Relaxed surfaces of Sb2Cr4O9 (C2/c)

Miller indices refer to the conventional cell with roughly a = 27.0 Å, b = 4.9 Å, c = 5.4 Å, beta = 90.5°. A slab's termination, or an adsorbate's site, needn't be the most stable one. Unless it was free, the lattice is the bulk crystal's, which may come from another functional.

A (11-1) slab (24 Cr, 54 O and 12 Sb atoms), relaxed in r2SCAN+U with the first 33 atoms held:
90
Lattice="7.3219 0 0 -1.7436 13.588 0 0 0 25.3244" pbc="T T F"
O 1.014 11.65 10.755
O 4 0.469 10.855
O 5.242 2.875 10.954
O 2.342 9.142 11.183
O 4.973 8.043 11.413
Cr 4.169 9.864 11.443
Cr 0.478 9.868 11.476
O 3.735 11.783 11.778
O 6.297 5.564 11.918
O 5.987 10.389 12.064
O 1.608 4.464 12.172
Cr 0.781 6.305 12.188
Cr 4.444 6.304 12.186
Sb 1.978 12.646 12.244
O 0.289 8.187 12.526
Sb 5.422 12.677 12.481
O 6 0.703 12.662
Sb 4.835 2.317 12.844
O 2.646 6.807 12.798
Sb 0.956 2.348 13.081
Cr 2.154 8.69 13.136
Cr 5.812 8.69 13.138
O 1.327 10.53 13.152
O 4.269 4.605 13.26
O 3.959 9.43 13.407
O 6.522 3.211 13.546
Cr 2.457 5.126 13.849
Cr 6.088 5.131 13.881
O 5.283 6.952 13.912
O 0.593 5.853 14.141
O 5.014 12.119 14.37
O 0.678 0.938 14.47
O 1.92 3.344 14.569
O 4.308 11.255 7.217
O 5.695 8.761 7.623
O 0.95 7.579 7.848
Cr 3.906 9.514 7.894
Cr 0.163 9.351 7.956
O -0.273 11.292 8.208
O 2.3 5.169 8.348
O 2.04 9.863 8.373
O 4.909 3.999 8.611
O 6.495 1.605 8.656
Cr 4.05 5.774 8.668
Cr 0.542 5.907 8.653
Sb 5.222 12 8.722
O 3.653 7.703 8.836
O 1.564 0.215 8.883
Sb 1.28 12.475 8.892
Sb 4.525 2.07 9.132
O 5.977 6.314 9.124
Cr 1.861 8.215 9.465
Cr 5.5 8.179 9.471
O 4.682 10.087 9.576
O 0.263 4.116 9.667
O 2.512 2.783 9.83
O -0.02 8.947 9.823
Sb 0.713 1.796 9.85
Cr 2.091 4.607 10.227
Cr 5.792 4.64 10.233
O 1.296 6.499 10.325
O 3.921 5.389 10.545
O -0.984 9.616 14.789
O 1.636 8.524 15.023
Cr 0.838 10.353 15.057
Cr 4.469 10.368 15.087
O 0.389 12.265 15.373
O 2.967 6.075 15.521
Sb 2.14 13.204 15.471
O 2.656 10.929 15.666
O 5.598 4.904 15.794
Cr 1.079 6.789 15.834
Cr 4.764 6.857 15.836
Sb -1.403 13.019 15.939
O 4.278 8.716 16.216
O 2.959 1.147 16.359
Sb 1.631 2.691 16.436
O -0.704 7.329 16.476
Sb 5.092 3.096 16.684
Cr 2.386 9.115 16.687
Cr -1.121 9.274 16.665
O 5.396 11.076 16.664
O 0.924 5.138 16.961
O 0.635 9.884 16.973
O 3.242 3.738 17.153
Cr 2.795 5.707 17.386
Cr 6.375 5.571 17.453
O 1.975 7.449 17.486
O 4.583 6.306 17.713
O 5.974 3.852 18.195

A (221) slab (40 Cr, 90 O and 20 Sb atoms), relaxed in r2SCAN+U with the first 61 atoms held:
150
Lattice="11.8941 0 0 0.9208 13.6684 0 0 0 26.5728" pbc="T T F"
O 5.686 7.699 11.14
O 3.703 12.834 11.116
O 1.876 6.572 11.188
Cr 8.878 9.567 11.248
Cr 3.706 7.297 11.275
O 11.655 11.471 11.564
Sb 3.988 3.264 11.652
Cr 9.226 5.963 11.677
O 1.628 1.692 11.816
O 7.285 5.544 11.843
O 11.072 6.674 11.785
O 4.998 10.379 11.847
O 8.785 11.509 11.789
Sb 11.161 0.12 11.98
Cr 6.844 11.089 11.956
O 4.415 5.582 12.068
Cr 7.192 7.485 12.385
Cr 12.364 9.756 12.357
O 2.3 10.48 12.444
O 0.473 4.219 12.517
O 10.384 9.353 12.492
O 9.461 4.244 12.663
O 7.529 9.397 12.749
Sb 2.618 0.258 12.796
Cr 0.835 6.158 12.823
O 11.059 1.88 12.922
Sb 7.607 3.501 13.048
Cr 10.311 11.271 13.022
O 3.616 8.032 13.096
O 1.684 13.185 13.182
O 10.672 13.21 13.328
O 8.846 6.948 13.401
O 0.762 8.075 13.352
Cr 10.675 7.673 13.488
Cr 3.953 9.943 13.46
O 6.73 11.847 13.777
Sb 10.957 3.64 13.864
Cr 4.301 6.339 13.889
O 8.597 2.068 14.028
O 6.148 7.05 13.997
O 3.861 11.885 14.002
O 2.36 5.92 14.055
O 11.967 10.755 14.059
Sb 6.237 0.496 14.192
Cr 1.92 11.465 14.168
O 11.385 5.958 14.28
Cr 2.268 7.861 14.597
Cr 7.44 10.132 14.569
O 7.443 4.595 14.729
O 5.459 9.729 14.704
O 9.27 10.856 14.656
O 4.537 4.62 14.875
Sb 9.588 0.634 15.008
Cr 7.804 6.534 15.035
O 2.604 9.773 14.961
O 6.135 2.256 15.134
Cr 5.386 11.647 15.234
Sb 2.682 3.877 15.261
O 10.586 8.408 15.308
O 8.654 13.561 15.394
O 5.748 13.586 15.54
O 9.61 10.634 7.219
Sb 10.115 12.725 7.463
O 10.306 3.539 8.03
Cr 10.396 9.031 8.038
O 8.419 8.496 8.14
O 12.146 9.688 8.071
O 7.462 3.453 8.256
O 8.801 0.906 8.549
Sb 5.672 2.829 8.536
Cr 10.697 5.232 8.605
Cr 8.363 10.409 8.64
O 1.58 7.248 8.714
O 8.414 12.342 8.696
O 10.62 7.229 8.8
O 11.314 12.424 8.904
O 6.888 6.314 9.062
Cr 8.417 6.986 9.124
Cr 1.795 9.148 9.11
Sb 9.012 2.726 9.246
O 6.155 1.089 9.257
O 4.737 11.11 9.421
O 12.235 5.161 9.633
Cr 2.3 5.7 9.551
O 4.083 6.288 9.622
O 1.856 11.028 9.565
O 9.934 9.977 9.661
Cr 11.826 10.814 9.69
Sb 5.079 13.341 9.728
O 9.281 5.344 9.807
Cr 12.108 7.117 10.109
O 3.435 8.965 10.246
Cr 5.348 9.47 10.207
O 7.22 10.054 10.232
Sb 8.421 13.601 10.239
O 5.43 3.802 10.314
O 2.514 3.842 10.376
Cr 5.725 5.798 10.564
O 12.437 8.992 10.564
Sb 0.669 3.086 10.825
Cr 3.319 10.925 10.761
O 8.561 7.655 10.887
O 6.605 12.746 10.883
O 4.149 1.381 11.056
O 3.95 7.369 15.62
O 7.757 8.439 15.578
Cr 5.774 8.076 15.669
Cr 10.918 10.292 15.692
O 1.814 12.238 15.989
Sb 6.064 3.988 16.062
Cr 11.342 6.748 16.058
O 1.264 7.419 16.216
O 3.298 2.257 16.286
O 9.386 6.138 16.302
O 7.056 11.163 16.292
Cr 8.915 11.745 16.284
O 10.802 12.237 16.284
Sb 1.384 1.033 16.43
O 6.444 6.334 16.468
Cr 2.467 10.502 16.796
Cr 9.252 8.259 16.914
O 4.328 11.218 16.862
O 2.668 4.953 17.013
O 12.399 10.105 16.969
O 9.552 10.142 17.148
Sb 4.652 0.858 17.321
O 11.685 5.14 17.25
Cr 3.034 6.975 17.298
Cr 12.428 12.07 17.365
O 5.802 8.895 17.514
O 2.701 0.269 17.717
O 11.584 0.352 17.664
O 0.881 2.588 17.732
O 9.88 3.181 17.826
O 10.913 7.613 17.8
Cr 0.821 8.339 17.825
O 2.722 8.864 17.809
Cr 5.933 10.832 17.865
Sb 9.827 5.266 18.069
Cr 6.474 7.224 18.137
O 5.8 12.731 18.333
O 8.206 7.575 18.383
Sb 1.339 4.817 18.497
O 4.533 6.83 18.498
O 2.072 11.552 18.453
Cr 3.888 12.138 18.504
Sb 11.159 1.985 18.719
O 1.626 6.766 18.722
Cr 4.412 8.742 18.925
O 4.715 10.618 19.353

A (421) slab (40 Cr, 90 O and 20 Sb atoms), relaxed in r2SCAN+U with the first 61 atoms held:
150
Lattice="11.8941 0 0 -4.0038 14.2176 0 0 0 26.4065" pbc="T T F"
O 1.628 3.22 11.037
O 0.473 5.825 11.336
Cr 0.835 7.788 11.336
O 3.616 9.682 11.314
Sb 11.161 1.693 11.444
Cr 3.953 11.627 11.377
O 6.73 13.556 11.394
O 9.461 5.873 11.476
O 0.762 9.765 11.561
O 3.861 13.629 11.61
O 8.846 8.659 11.784
Cr -1.219 9.388 11.758
O 0.073 12.522 11.843
Cr 1.92 13.241 11.839
Sb 7.607 5.2 11.973
O -0.835 3.578 12.1
Sb 2.618 1.957 12.228
Cr 4.301 8.133 12.361
O 6.148 8.852 12.358
Cr 7.44 11.986 12.443
O -2.625 12.715 12.416
O 2.36 7.745 12.591
O 5.459 11.609 12.639
O 0.763 1.284 12.724
Sb -0.937 5.463 12.757
O -0.509 7.818 12.807
Cr 2.268 9.747 12.824
O 9.752 1.331 12.865
O 2.604 11.692 12.886
Cr 5.386 13.586 12.864
O 8.597 3.936 13.164
O -1.308 10.398 13.441
O 5.809 0.054 13.52
O 7.443 6.541 13.462
Cr 7.804 8.504 13.463
Cr -0.971 12.343 13.504
Sb 6.237 2.408 13.57
O 4.537 6.588 13.603
O 2.94 0.127 13.737
O 7.731 10.481 13.688
O 3.921 9.375 13.911
Cr 5.751 10.104 13.884
O 7.043 13.237 13.97
Cr -3.005 13.956 13.966
Sb 2.682 5.915 14.099
O 6.135 4.294 14.227
Sb 9.588 2.672 14.355
Cr -0.623 8.849 14.488
O 1.223 9.568 14.484
O 4.345 13.43 14.543
Cr 2.515 12.701 14.57
O 9.33 8.46 14.717
O 0.535 12.324 14.766
O 7.733 1.999 14.851
Sb 6.033 6.179 14.884
O 6.46 8.533 14.934
Cr 4.465 0.084 14.991
O 4.827 2.047 14.992
Cr -2.657 10.463 14.951
O -2.32 12.407 15.013
O 3.673 4.652 15.29
Sb 5.185 14.171 6.996
O 4.634 12.079 7.206
O 8.789 1.859 7.664
Sb 5.612 3.481 8.129
O 7.19 11.28 8.207
Cr 5.41 10.654 8.265
O 3.443 10.165 8.446
O 3.425 14.05 8.37
O 6.256 14.101 8.618
Cr 3.405 12.139 8.664
O 5.295 5.3 8.997
O 8.538 8.953 9.23
Sb 4.253 0.517 9.305
O 2.363 5.253 9.311
Cr 8.735 10.895 9.313
O -0.239 12.785 9.3
O 6.923 2.955 9.406
O 4.135 3.067 9.373
Cr 5.792 7.108 9.413
O 5.677 9.005 9.363
Sb 8.216 1.386 9.47
O -3.092 12.823 9.491
Cr 6.858 12.638 9.633
O 1.912 8.079 9.747
Cr 3.458 8.797 9.652
O 4.986 11.821 9.731
Sb 0.672 4.467 9.874
Cr 9.281 7.557 10.301
O -0.841 8.13 10.297
O 2.265 11.962 10.289
Sb 3.872 4.789 10.444
O 7.308 7.03 10.441
Cr 0.43 11.318 10.406
O -1.514 10.878 10.492
O 4.368 7.122 10.598
O 5.527 0.543 10.715
O 2.702 0.655 10.701
Cr 7.198 9.058 10.659
Cr -1.657 12.871 10.717
O 7.504 10.967 10.781
O 0.907 0.828 15.631
O 2.479 7.234 15.637
Cr 2.958 9.244 15.583
O 5.672 11.101 15.57
Sb 1.346 3.131 15.705
Cr 5.987 13.009 15.657
O -0.406 7.294 15.798
O 2.812 11.201 15.824
O 9.907 0.852 15.921
Cr 8.016 0.346 16.023
O -0.977 10.119 16.037
Cr 0.85 10.841 15.963
O 2.136 13.991 16.104
Sb 9.542 6.783 16.26
Sb 4.714 3.324 16.552
O 8.247 10.228 16.624
Cr 6.304 9.478 16.657
Cr -2.434 13.404 16.719
O -0.587 14.134 16.661
O 1.028 4.94 16.795
O 4.371 9.23 16.817
O 7.503 13.033 16.916
Cr 11.521 0.777 17.042
O 2.764 2.74 17.022
O 1.508 9.243 17.047
O -0.17 2.732 17.059
Sb 1.121 7.205 17.096
O 4.658 13.148 17.114
Cr 4.366 11.18 17.183
O 10.176 5.247 17.513
O 6.861 7.943 17.725
O 0.823 11.953 17.651
Cr 1.031 13.915 17.706
O -2.191 7.98 17.848
Cr -1.916 9.977 17.771
O 4.899 1.63 17.882
Cr 7.756 11.405 18.04
O -2.168 11.943 17.958
Cr 3.019 1.1 18.129
O 6.028 10.762 18.145
O 1.182 0.478 18.175
Sb -0.215 4.343 18.242
Cr 1.612 10.445 18.572
O 3.224 10.978 18.769
O -0.388 10.106 18.981
Cr -0.557 12.029 19.027
Sb 8.069 8.073 19.168
O 8.544 9.987 19.196
O -0.212 13.914 19.212

A (010) slab (40 Cr, 90 O and 20 Sb atoms), relaxed in r2SCAN+U with the first 66 atoms held:
150
Lattice="5.4117 0 0 -0.2235 26.9504 0 0 0 28.5075" pbc="T T F"
O 2.849 4.917 11.504
O 5.045 22.034 11.504
O 0 0 11.788
O 2.706 0 11.788
O 0.144 4.917 12.072
O 2.339 22.034 12.072
O 3.899 2.374 12.323
O 1.748 7.439 12.261
O 3.136 9.683 12.279
O 4.758 17.268 12.279
O 0.735 19.511 12.261
O 3.995 24.577 12.323
Sb 2.106 1.577 12.859
Sb 0.377 25.373 12.859
Cr 3.969 4.234 13.043
Cr 1.723 5.616 13.019
Cr 3.577 7.859 13.022
Cr 1.331 9.241 12.999
Cr 1.151 17.709 12.999
Cr 4.317 19.091 13.022
Cr 0.759 21.334 13.019
Cr 3.926 22.716 13.043
Sb 3.194 11.898 13.182
Sb 4.7 15.053 13.182
O 1.401 11.101 13.719
O 1.082 15.849 13.719
O 2.164 3.793 13.763
O 3.552 6.036 13.78
O 4.342 20.915 13.78
O 0.319 23.158 13.763
O 5.156 8.559 13.97
O 2.738 18.392 13.97
O -0.112 13.475 14.254
O 2.594 13.475 14.254
O 2.451 8.559 14.538
O 0.032 18.392 14.538
O 4.87 3.793 14.745
O 0.846 6.036 14.727
O 1.636 20.915 14.727
O 3.024 23.158 14.745
O 4.107 11.101 14.789
O 3.788 15.849 14.789
Sb 0.488 11.898 15.325
Sb 1.994 15.053 15.325
Cr 1.263 4.234 15.464
Cr 4.429 5.616 15.488
Cr 0.871 7.859 15.485
Cr 4.037 9.241 15.509
Cr 3.857 17.709 15.509
Cr 1.611 19.091 15.485
Cr 3.465 21.334 15.488
Cr 1.22 22.716 15.464
Sb 4.812 1.577 15.648
Sb 3.083 25.373 15.648
O 1.193 2.374 16.185
O 4.454 7.439 16.246
O 0.43 9.683 16.229
O 2.052 17.268 16.229
O 3.44 19.511 16.246
O 1.289 24.577 16.185
O 2.849 4.917 16.436
O 5.045 22.034 16.436
O 0 0 16.72
O 2.706 0 16.72
O 0.144 4.917 17.004
O 2.339 22.034 17.004
O 2.429 21.955 7.226
O 4.833 17.202 7.438
O 0.716 19.473 7.381
Sb 4.793 15.163 8.124
Cr 0.932 21.272 8.117
Sb 2.96 11.705 8.192
Cr 1.126 17.754 8.16
Cr 4.408 19.006 8.159
Cr 3.795 22.511 8.23
O 1.246 15.853 8.681
O 1.236 11.12 8.829
O 2.884 13.528 8.841
O 0.28 23.003 8.77
O 4.387 20.822 8.871
O 2.758 18.388 9.035
O 0.201 13.664 9.524
O 0.046 18.352 9.641
O 2.53 8.441 9.661
O 0.807 6.026 9.832
O 3.997 11.054 9.809
O 3.84 15.827 9.753
O 1.638 20.893 9.839
O 3.046 23.134 9.849
O 4.897 3.78 9.913
Sb 2.036 14.797 10.173
Sb 0.362 11.827 10.436
Cr 1.039 7.813 10.536
Cr 1.179 22.723 10.48
Cr 1.186 4.271 10.595
Cr 4.486 5.583 10.599
Cr 3.898 9.174 10.613
Cr 3.827 17.626 10.584
Cr 1.642 19.07 10.591
Cr 3.471 21.309 10.594
Sb 4.823 1.615 10.683
Sb 3.081 25.379 10.714
O 1.241 2.385 11.222
O 0.42 9.622 11.241
O 1.281 24.584 11.233
O 4.47 7.418 11.303
O 2.044 17.272 11.309
O 3.448 19.481 11.319
O 1.764 7.418 17.205
O 4.75 17.272 17.198
O 0.743 19.481 17.189
O 3.947 2.385 17.285
O 3.126 9.622 17.267
O 3.987 24.584 17.275
Sb 2.117 1.615 17.825
Sb 0.375 25.379 17.793
Cr 3.892 4.271 17.912
Cr 1.78 5.583 17.909
Cr 1.192 9.174 17.894
Cr 1.121 17.626 17.923
Cr 4.348 19.07 17.916
Cr 0.765 21.309 17.914
Cr 3.744 7.813 17.971
Cr 3.884 22.723 18.028
Sb 3.068 11.827 18.072
Sb 4.742 14.797 18.334
O 2.191 3.78 18.594
O 3.513 6.026 18.676
O 1.291 11.054 18.699
O 4.344 20.893 18.668
O 0.34 23.134 18.659
O 5.236 8.441 18.847
O 1.134 15.827 18.755
O 2.752 18.352 18.866
O 2.907 13.664 18.984
O 0.052 18.388 19.473
O 1.681 20.822 19.637
O 3.942 11.12 19.678
O 0.178 13.528 19.667
O 2.986 23.003 19.738
O 3.951 15.853 19.827
Sb 0.255 11.705 20.316
Cr 3.832 17.754 20.348
Cr 1.702 19.006 20.348
Cr 1.089 22.511 20.277
Sb 2.087 15.163 20.383
Cr 3.638 21.272 20.39
O 2.127 17.202 21.07
O 3.422 19.473 21.127
O 5.135 21.955 21.282
